Relaxed crystal structures

LiCaCl3 (R-3c), relaxed in r2SCAN+rVV10:
{"group": "R-3c", "cell": {"a": 6.777, "c": 18.623}, "sites": [["Li", "6a", 0, 0, 0.25], ["Ca", "6b", 0, 0, 0], ["Cl", "18e", 0.3399, 0, 0.25]]}

CaAgCl3 (R-3c), relaxed in r2SCAN+rVV10:
{"group": "R-3c", "cell": {"a": 7.009, "c": 18.082}, "sites": [["Ag", "6a", 0, 0, 0.25], ["Ca", "6b", 0, 0, 0], ["Cl", "18e", 0.3594, 0, 0.25]]}

CaAg2CdCl6 (R-3), relaxed in r2SCAN+rVV10:
{"group": "R-3", "cell": {"a": 6.858, "c": 18.047}, "sites": [["Ag", "6c", 0, 0, 0.2991], ["Ca", "3a", 0, 0, 0], ["Cd", "3b", 0, 0, 0.5], ["Cl", "18f", 0.3521, -0.0129, 0.2506]]}

CaAg2HgCl6 (R-3), relaxed in r2SCAN+rVV10:
{"group": "R-3", "cell": {"a": 6.859, "c": 18.323}, "sites": [["Ag", "6c", 0, 0, 0.3068], ["Ca", "3a", 0, 0, 0], ["Hg", "3b", 0, 0, 0.5], ["Cl", "18f", 0.3479, -0.0093, 0.2512]]}

CaAgBr3 (R-3c), relaxed in r2SCAN+rVV10:
{"group": "R-3c", "cell": {"a": 7.361, "c": 19.23}, "sites": [["Ag", "6a", 0, 0, 0.25], ["Ca", "6b", 0, 0, 0], ["Br", "18e", 0.3566, 0, 0.25]]}

CaAgI3 (R-3c), relaxed in r2SCAN+rVV10:
{"group": "R-3c", "cell": {"a": 7.867, "c": 21.042}, "sites": [["Ag", "6a", 0, 0, 0.25], ["Ca", "6b", 0, 0, 0], ["I", "18e", 0.3505, 0, 0.25]]}

SrCaAg2I6 (R-3), relaxed in r2SCAN+rVV10:
{"group": "R-3", "cell": {"a": 7.998, "c": 21.439}, "sites": [["Ag", "6c", 0, 0, 0.2461], ["Sr", "3a", 0, 0, 0], ["Ca", "3b", 0, 0, 0.5], ["I", "18f", 0.339, -0.0107, 0.2486]]}

SrCaAg2I6 (R-3), relaxed in r2SCAN:
{"group": "R-3", "cell": {"a": 8.018, "c": 22.069}, "sites": [["Ag", "6c", 0, 0, 0.2453], ["Sr", "3a", 0, 0, 0], ["Ca", "3b", 0, 0, 0.5], ["I", "18f", 0.3403, -0.0098, 0.2481]]}
